Relaxed structures: amorphous Ge32Te53S15

A learned potential made each cell by melting and quenching, and DFT then relaxed it at 0 K.

A cell of the glass, with its volume free (32 Ge, 15 S and 53 Te atoms), relaxed in r2SCAN+rVV10:
100
Lattice="14.768 0 0 0 14.768 0 0 0 14.768" pbc="T T T"
Ge 3.085 7.481 0.034
Te 4.581 1.853 0.144
Ge 8.027 11.488 0.252
Ge 10.877 0.112 0.526
Te 11.098 4.074 0.505
Te 3.351 12.225 0.659
Te 4.266 5.313 0.771
Te 7.686 13.964 1.119
Ge 1.638 3.247 1.153
Ge 14.67 6.679 1.183
Ge 11.183 12.441 1.212
S 1.488 8.3 1.348
Te 13.763 11.852 1.296
Te 12.415 7.878 1.92
Te 14.66 1.13 1.983
Te 8.272 6.942 2.305
Te 7.379 2.854 2.425
Ge 9.394 4.551 2.443
S 0.419 4.868 2.39
Te 7.344 10.264 2.429
Ge 12.839 3.159 2.909
Te 4.661 0.711 2.962
Te 11.172 0.878 3.077
Ge 9.986 9.803 3.051
S 10.438 12.127 3.296
Ge 4.357 5.17 3.461
Te 3.913 10.08 3.602
Te 3.08 2.831 3.816
Te 1.2 11.421 4.024
Ge 8.811 1.505 4.107
S 10.623 4.666 4.383
S 2.67 6.375 4.36
Ge 6.696 5.72 4.505
Te 13.466 12.824 4.865
Te 8.122 14.026 5.135
Ge 3.836 8.041 5.271
Te 9.124 8.934 5.512
Te 13.424 9.541 5.64
Te 13.619 2.542 5.694
Ge 9.594 3.17 5.719
S 5.949 7.483 5.729
Te 4.849 11.79 5.739
Te 13.394 6.735 5.89
Te 2.244 0.192 6.021
Ge 14.426 0.055 6.213
Ge 2.336 12.368 6.159
Te 5.809 2.69 6.423
Ge 11.138 9.701 6.909
Ge 7.072 0.488 7.163
Te 11.29 1.826 7.17
Te 7.838 4.364 7.291
Te 2.849 8.995 7.442
Te 10.788 12.05 7.86
S 1.282 11.779 8.069
Ge 14.598 6.645 8.22
Te 5.295 13.663 8.23
S 13.916 0.111 8.4
Te 11.004 5.624 8.516
Te 2.439 6.441 8.483
Ge 3.511 1.135 8.623
S 8.632 1.037 8.694
Ge 11.648 8.273 8.931
Te 6.811 10.076 8.93
Te 13.712 4.403 9.298
Ge 0.744 13.586 9.295
S 13.872 8.405 9.428
Te 5.658 5.99 9.491
Te 1.687 3.53 9.56
Ge 9.06 11.322 9.771
Te 7.968 7.786 9.987
Ge 8.26 13.844 10.028
S 2.382 14.666 10.281
Te 5.548 2.099 10.45
Te 9.635 4.471 10.689
S 14.278 12.639 10.9
Te 10.506 9.277 11.022
Te 2.963 10.672 11.405
Te 5.894 14.275 11.66
Te 11.672 2.939 11.909
Te 10.133 13.743 11.911
Ge 2.349 4.189 11.995
Te 5.815 5.705 12.24
Te 2.068 6.941 12.322
Te 12.493 6.891 12.435
Ge 0.93 11.98 12.497
Ge 4.645 3.37 12.57
Te 6.861 11.211 12.654
Ge 10.029 1.237 13.134
S 8.074 2.32 13.34
Te 0.206 3.446 13.361
Ge 4.41 10.752 13.549
Ge 14.641 6.035 13.556
Te 13.986 10.44 13.747
Te 2.128 13.96 13.73
Ge 6.714 0.623 13.934
Te 8.751 7.301 14.323
Te 13.337 0.549 14.368
S 4.86 8.805 14.595
S 10.191 10.989 14.576
Ge 11.228 6.642 14.696

A cell of the glass, with its volume free (32 Ge, 15 S and 53 Te atoms), relaxed in r2SCAN+rVV10:
100
Lattice="14.7605 0 0 0 14.7605 0 0 0 14.7605" pbc="T T T"
Ge 5.889 10.684 0.449
Te 14.501 11.164 0.476
S 4.431 0.418 0.672
Ge 0.898 0.066 0.92
Ge 13.449 2.425 1.296
Ge 8.046 6.333 1.292
Ge 0.977 8.876 1.29
Ge 3.896 13.058 1.311
Te 1.312 2.602 1.438
Te 8.734 8.871 1.631
Ge 7.6 13.191 1.6
Te 13.197 14.618 1.827
Te 10.029 12.125 1.889
Te 13.939 7.115 1.981
Te 4.517 8.153 2.096
S 1.864 13.273 2.247
S 4.79 3.443 2.432
Te 7.835 0.86 2.49
Ge 5.229 1.247 2.624
Te 12.049 3.911 2.929
Te 5.667 12.127 3.083
Te 8.358 4.75 3.343
Te 2.427 9.751 3.292
Te 1.117 5.754 3.541
Ge 5.943 4.255 4.198
Te 12.703 11.068 4.177
Te 6.438 8.169 4.318
Te 3.61 0.295 4.445
Ge 13.985 4.3 4.608
Te 12.085 8.524 4.908
Te 8.496 10.77 4.889
Ge 10.278 12.954 4.914
Te 12.508 0.283 5.06
Te 4.719 6.136 5.469
Te 0.19 2.096 5.569
S 6.367 2.662 5.742
Te 4.381 9.855 6.145
S 13.249 5.731 6.226
Te 1.269 12.997 6.185
Ge 4.265 1.997 6.279
Te 2.56 3.984 6.27
Ge 9.965 9.128 6.319
Te 10.031 3.316 6.52
S 9.097 7.036 6.462
Ge 13.944 11.431 6.467
Te 8.837 14.127 6.873
Ge 10.888 0.898 7.092
Te 0.312 9.241 7.419
Ge 2.353 10.962 7.509
Ge 12.043 4.466 7.616
Te 6.462 10.204 7.944
Ge 13.995 14.367 7.91
S 12.671 12.355 8.009
Te 4.981 0.427 8.366
Te 3.24 7.682 8.579
Ge 9.103 7.155 8.71
Te 13.722 2.964 8.914
Te 9.933 9.614 8.948
Te 7.975 2.162 9.39
S 0.507 5.92 9.415
Ge 10.813 5.538 9.465
Te 6.845 6.086 9.469
Ge 5.542 8.357 9.595
S 0.857 0.244 9.74
Te 11.806 0.62 9.693
Ge 2.869 14.175 9.791
Ge 13.605 9.006 10.019
Te 2.877 11.571 9.988
Te 3.803 3.685 10.059
Te 10.136 13.196 10.498
Ge 2.014 6.933 10.743
Ge 13.91 4.814 10.813
Te 6.216 13.084 10.825
Te 9.85 3.561 10.971
Ge 8.154 0.034 11.064
Ge 5.532 1.932 11.12
S 12.119 6.18 11.182
Te 13.452 11.585 11.237
S 5.017 8.958 11.677
Te 0.682 8.739 11.963
Te 3.924 14.262 12.202
Te 3.157 5.174 12.324
S 8.584 8.673 12.28
Ge 8.053 5.294 12.404
Ge 1.158 11.777 12.77
Te 0.238 3.982 13.01
Te 0.884 14.561 13.098
Te 8.755 1.052 13.379
Ge 6.539 8.782 13.378
Te 12.518 2.642 13.639
Te 6.837 3.099 13.579
Ge 12.469 10.851 13.566
S 12.021 8.642 13.681
Te 10.522 12.554 13.846
Ge 9.858 8.247 14.083
S 7.025 12.678 14.31
Te 10.06 5.615 14.45
Te 5.902 6.257 14.523
Te 2.708 7.845 14.455
S 3.712 11.521 14.506

A cell of the glass, with its volume free (32 Ge, 15 S and 53 Te atoms), relaxed in r2SCAN+rVV10:
100
Lattice="14.7646 0 0 0 14.7646 0 0 0 14.7646" pbc="T T T"
S 14.307 0.434 0.053
Te 2.685 13.974 0.16
Te 8.376 6.471 0.377
Te 1.713 10.53 0.425
Ge 4.06 7.259 0.74
Te 1.478 7.784 0.676
Te 9.02 2.314 0.945
Te 5.069 12.76 1.001
Ge 6.825 0.336 1.203
S 5.337 9.01 1.414
Te 4.609 4.967 1.81
Ge 13.494 14.48 2.04
Ge 8.924 4.556 2.126
Te 11.111 13.34 2.113
Te 9.194 8.634 2.237
Te 12.877 9.31 2.446
Te 8.025 13.053 2.702
Ge 2.118 14.51 2.718
Te 1.928 2.357 2.809
Te 11.438 4.971 2.762
Ge 6.698 8.233 3.029
S 0.299 13.301 3.185
Te 12.999 1.872 3.411
Te 5.6 1.234 3.545
Ge 11.349 7.448 3.527
Te 0.608 6.14 3.619
Ge 6.002 5.974 3.751
S 7.64 4.467 4.021
Ge 11.262 0.137 4.226
Te 2.659 10.015 4.253
S 6.376 9.787 4.727
Te 3.793 13.898 4.669
Ge 7.445 14.558 4.738
Te 13.628 9.989 5.044
Te 9.714 10.848 4.966
Ge 0.919 8.304 5.107
Te 9.333 1.435 5.352
Ge 1.676 2.554 5.407
S 8.453 7.259 5.592
Ge 4.488 8.983 5.749
Te 0.083 4.596 5.88
Te 4.496 6.361 5.867
Te 12.207 7.439 6.032
S 0.466 0.904 6.285
S 3.773 2.705 6.26
Te 12.478 13.722 6.256
Te 11.138 4.7 6.508
Ge 8.075 9.369 6.556
Ge 1.878 13.88 6.726
Ge 10.697 11.986 7.045
Te 6.546 13.64 6.993
Ge 8.839 5.833 7.246
S 7.448 4.063 7.439
Te 1.288 7.515 7.587
Te 0.259 11.749 8.02
Te 4.578 10.162 8.067
Ge 8.854 13.172 8.187
Ge 3.327 2.137 8.387
Te 11.485 9.866 8.479
Ge 1.989 9.858 8.623
S 2.814 14.733 8.655
S 1.96 3.854 8.917
S 9.134 6.86 9.162
Te 11.615 4.363 9.294
Ge 7.183 8.209 9.408
Ge 12.585 13.283 9.378
Te 10.163 0.337 9.523
Ge 6.786 4.041 9.575
Te 5.477 1.849 9.833
Te 13.156 2.134 9.753
Te 5.158 6.076 9.873
Te 13.339 7.67 9.883
Te 7.842 11.527 9.957
Ge 0.633 3.252 10.649
Ge 11.868 11.251 10.659
Te 2.152 8.786 11.048
Te 14.388 14.089 11.2
Te 8.754 3.844 11.333
Te 11.271 7.57 11.71
Te 2.855 12.575 11.671
Ge 9.718 11.777 11.796
Te 1.962 1.483 12.039
Ge 9.641 14.224 11.952
Te 0.071 5.41 12.053
Te 7.572 8.418 12.144
Te 4.885 10.668 12.079
Ge 6.001 6.39 12.363
Ge 13.441 10.627 12.512
Te 7.181 0.081 12.632
Ge 1.216 10.721 12.591
Te 3.412 3.476 13.236
S 11.075 0.587 13.292
S 4.054 7.009 13.286
Ge 12.965 14.13 13.359
Te 7.056 4.182 13.536
Ge 6.413 12.398 13.454
Te 12.864 8.373 13.804
S 12.522 12.053 14.069
Te 8.701 11.319 14.197
Te 1.091 4.312 14.439

A cell of the glass, with its volume free (32 Ge, 15 S and 53 Te atoms), relaxed in r2SCAN+rVV10:
100
Lattice="14.7528 0 0 0 14.7528 0 0 0 14.7528" pbc="T T T"
Ge 0.568 5.742 0.073
Ge 7.558 9.263 0.111
Te 8.917 3.192 0.228
Ge 11.27 9.636 0.472
Ge 2.467 13.806 0.673
Te 4.749 2.712 0.767
Te 5.086 13.61 0.884
S 1.749 1.143 0.999
Te 9.509 7.813 1.025
S 10.379 11.61 1.068
S 14.51 3.993 1.186
Ge 4.727 11.002 1.196
Te 13.457 9.249 1.746
Te 1.516 7.581 1.848
Ge 6.952 3.347 1.912
S 6.643 10.107 1.968
Ge 11.654 1.055 2.092
Te 4.084 6.578 2.192
S 9.703 14.683 2.293
Te 10.818 3.654 2.387
Te 1.135 12.373 2.402
S 7.302 5.516 2.565
Ge 3.16 1.765 2.677
Ge 0.22 4.93 3.286
Te 3.169 10.715 3.279
S 7.145 2.061 3.717
Te 13.5 0.877 3.892
Te 4.37 14.539 3.946
Ge 12.576 8.765 4.186
Ge 9.151 2.75 4.371
Te 2.096 3.247 4.428
Ge 9.829 14.058 4.428
Te 10.491 10.327 4.569
Te 12.866 3.688 4.666
Ge 7.349 5.633 4.804
Ge 4.14 6.769 4.819
Te 7.698 12.625 4.844
Te 12.056 12.682 4.84
Te 11.584 6.498 4.875
S 14.472 9.637 5.002
Te 7.975 8.155 5.086
S 5.381 5.075 5.638
S 9.928 1.163 5.714
S 2.156 6.358 5.745
Te 5.12 9.013 5.82
S 8.918 4.419 5.851
Te 1.275 13.055 6.15
Te 3.451 0.128 6.606
Te 2.643 9.891 7.226
Te 14.721 1.988 7.33
Ge 14.535 9.785 7.282
Ge 9.344 7.641 7.438
Ge 8.255 12.144 7.373
Ge 12.033 13.175 7.706
Te 5.588 2.436 7.783
Ge 2.242 7.382 7.764
S 9.762 13.652 7.993
Te 5.698 12.375 8.08
Te 14.455 7.301 8.22
Te 12.087 2.184 8.293
Ge 3.134 3.6 8.306
Te 12.146 10.533 8.432
Te 9.229 10.043 8.788
Te 7.27 6.611 8.881
Te 0.981 12.895 8.905
Te 11.375 6.249 9.278
Ge 0.994 0.731 9.378
Te 3.654 6.066 9.603
Te 9.196 2.766 9.678
Te 5.709 10.155 9.788
Ge 6.713 2.04 10.101
Ge 9.109 5.299 10.203
Te 0.119 4.388 10.257
Te 3.021 2.072 10.618
Ge 12.361 1.499 10.787
Te 7.144 14.238 10.807
Te 1.742 9.993 10.978
S 11.123 14.381 11.028
S 14.409 0.704 11.232
Ge 1.466 6.597 11.308
Ge 7.797 8.354 11.273
Ge 12.712 5.311 11.388
Ge 4.06 11.066 11.604
Te 4.121 13.656 11.829
Te 5.784 3.424 12.021
Ge 0.947 2.86 12.382
Te 9.069 6.259 12.586
Te 11.923 3.232 12.726
Te 11.885 10.158 12.74
Te 7.795 11.073 12.993
Te 1.621 13.129 13.094
Te 8.023 0.725 13.218
Ge 10.421 14.377 13.151
Te 2.626 5.105 13.329
Te 13.397 6.948 13.363
Te 5.823 7.78 13.498
Ge 10.202 11.965 13.61
Te 1.67 9.104 13.716
Ge 4.162 9.853 13.781
Te 12.566 0.25 14.555

A cell of the glass, with its volume free (32 Ge, 15 S and 53 Te atoms), relaxed in r2SCAN+rVV10:
100
Lattice="14.8107 0 0 0 14.8107 0 0 0 14.8107" pbc="T T T"
Ge 6.088 8.161 0.3
S 13.186 12.637 0.464
Te 6.871 10.816 0.834
Te 1.919 10.915 0.853
Te 0.643 1.989 1.033
Te 2.978 5.387 1.121
Ge 3.082 2.754 1.154
Te 12.893 5.39 1.341
Ge 14.193 7.768 1.275
Te 9.276 7.655 1.606
S 12.597 9.271 1.84
Te 3.273 12.923 2.225
S 6.597 4.263 2.273
Te 7.976 0.37 2.467
Te 10.018 11.816 2.55
Ge 12.482 12.828 2.569
Te 4.344 8.799 2.82
Te 12.602 0.611 2.927
S 3.824 2.011 3.133
Ge 11.409 7.981 3.369
Ge 7.797 2.775 3.473
Ge 2.05 5.299 3.561
Te 0.876 7.708 3.701
Ge 5.07 3.725 3.835
Te 10.19 3.661 3.901
Te 6.761 8.024 3.941
Ge 4.187 11.205 3.931
Te 14.132 11.394 3.963
Te 0.461 3.413 4.448
Te 6.488 12.204 4.609
Ge 10.9 1.258 4.79
S 3.937 5.394 4.797
Te 10.244 10.217 4.826
Te 8.847 14.539 5.057
S 6.46 2.825 5.32
Ge 7.528 10.009 5.469
Te 14.637 13.584 5.645
Te 2.777 10.374 5.949
Ge 14.605 7.414 6.155
Te 12.417 6.049 6.312
Te 3.953 14.487 6.362
S 12.079 1.479 6.708
Ge 2.062 12.735 6.713
Ge 1.147 4.153 6.87
S 1.557 6.349 7.113
Te 14.336 9.678 7.325
Te 9.563 4.197 7.513
Te 5.498 7.237 7.494
Te 11.306 12.78 7.574
S 3.122 3.384 7.653
Ge 6.899 9.353 7.836
Ge 2.808 1.214 8.131
Te 8.413 1.813 8.114
Ge 10.703 0.446 8.189
S 14.451 3.418 8.383
Te 0.294 0.505 8.571
Ge 13.067 5.21 8.724
Te 9.405 9.057 8.712
Te 7.377 12.998 8.785
Ge 9.566 11.63 9.139
Te 1.249 12.812 9.305
Ge 12.788 8.709 9.357
Te 3.764 8.314 9.525
Te 5.355 10.702 9.468
Te 10.751 4.982 9.917
S 3.915 0.926 10.048
Te 14.687 6.776 10.12
Te 7.322 5.724 10.401
Te 11.5 0.848 10.634
Te 6.433 3.155 10.578
S 13.519 10.441 10.64
Ge 3.425 13.62 10.927
Ge 1.12 2.261 11.305
S 10.163 11.707 11.31
Te 7.316 14.457 11.425
Te 2.084 10.254 11.547
Ge 9.853 13.893 11.664
Te 2.41 4.585 12.174
Te 14.274 13.439 12.266
Te 13.506 3.212 12.367
Te 11.534 7.648 12.476
Ge 4.834 3.758 12.573
Ge 13.843 6.175 12.602
Ge 7.812 5.788 12.918
Te 7.876 8.403 12.915
Ge 12.989 10.149 12.862
Te 1.845 14.731 12.949
Te 5.73 11.91 13.345
Te 0.579 8.716 13.552
Ge 3.635 10.379 13.675
S 4.209 8.251 13.808
S 5.861 5.262 13.921
Te 9.695 4.272 13.95
Te 7.969 1.07 14.068
Te 4.665 1.655 14.146
Te 10.195 14.16 14.24
Ge 0.295 4.282 14.315
Ge 13.095 14.781 14.385
Ge 10.924 6.409 14.735
Ge 9.411 9.904 14.784

A cell of the glass, with its volume free (32 Ge, 15 S and 53 Te atoms), relaxed in r2SCAN+rVV10:
100
Lattice="14.8133 0 0 0 14.8133 0 0 0 14.8133" pbc="T T T"
Te 0.165 1.749 0.157
Te 13.325 12.881 0.284
Te 6.81 12.699 0.531
Te 7.61 6.191 0.585
Te 11.149 2.602 0.724
Te 12.725 4.934 0.965
Te 9.495 10.015 1.111
Te 11.198 7.457 1.323
Te 5.295 10.313 1.525
Ge 7.311 8.619 1.73
Te 5.841 4.661 1.984
Te 2.262 12.436 2.016
Te 2.236 4.62 2.05
Ge 1.623 2.096 2.329
Te 3.32 8.204 2.387
Te 3.943 1.162 3.057
Ge 1.827 10.148 3.271
Te 0.123 5.615 3.448
Te 14.086 9.558 3.351
Te 14.159 1.593 3.638
Ge 10.061 6.945 3.642
Te 9.752 4.338 3.735
Te 11.251 11.838 3.882
Te 8.565 12.553 3.927
S 7.381 1.639 4.02
Ge 7.206 3.933 4.134
Ge 14.623 13.593 4.074
Ge 3.174 13.714 4.092
Te 7.851 8.248 4.241
S 4.909 12.577 4.93
S 11.154 0.766 5.028
Te 4.326 6.662 4.99
Ge 1.805 5.924 5.445
Te 11.838 7.427 5.48
S 2.201 10.372 5.471
S 1.548 14.026 5.589
Ge 12.382 13.649 5.68
Ge 0.137 9.528 5.828
Ge 14.472 2.526 6.133
Ge 7.492 1.017 6.181
S 12.647 3.826 6.253
Ge 8.393 13.478 6.343
Te 5.981 4.719 6.355
Ge 10.997 10.24 6.399
Te 2.02 3.521 6.511
Ge 11.201 2.123 6.79
Ge 10 5.788 6.845
Ge 5.004 13.224 7.106
Te 5.078 1.003 7.216
Te 0.412 7.323 7.167
Te 13.456 10.928 7.404
Te 8.783 2.865 7.538
Te 8.206 7.658 7.594
S 6.971 12.33 7.705
Te 10.604 13.001 7.652
Te 14.356 0.503 7.84
Te 2.981 12.521 8.592
Te 3.648 5.669 8.861
Te 12.116 1.446 9.113
Te 5.727 9.375 9.116
Te 9.705 9.48 9.065
Te 10.87 5.322 9.343
Te 14.162 5.118 9.634
S 6.061 2.718 10.28
Te 1.656 9.378 10.35
Ge 3.878 10.735 10.303
Ge 5.161 7.156 10.359
Ge 10.874 7.628 10.474
Ge 1.795 5.175 10.62
Te 1.913 2.453 10.755
S 7.095 6.136 10.816
Te 13.455 8.21 10.804
Ge 4.553 1.114 10.941
S 13.995 12.191 11.125
S 7.779 13.033 11.545
Te 9.419 1.781 11.586
Ge 6.394 4.271 11.845
Ge 2.097 7.335 11.952
Te 10.708 11.416 12.07
S 13.119 0.764 12.207
Te 13.498 4.39 12.242
Ge 13.105 10.413 12.24
S 4.315 7.445 12.447
S 1.574 14.029 12.498
S 7.26 9.582 12.74
Te 4.11 11.675 12.697
Te 9.962 7.093 12.837
Ge 14.166 13.67 12.809
Ge 6.651 11.735 12.948
Ge 7.69 0.034 13.07
Ge 1.916 1.336 13.141
Te 4.251 4.572 13.344
Ge 9.398 9.586 13.331
Ge 11.224 1.048 13.437
Te 8.386 3.621 13.429
Ge 13.182 6.79 13.382
Te 4.484 1.733 13.749
Te 0.974 7.392 14.242
Te 14.427 10.318 14.547
Te 9.747 14.195 14.782
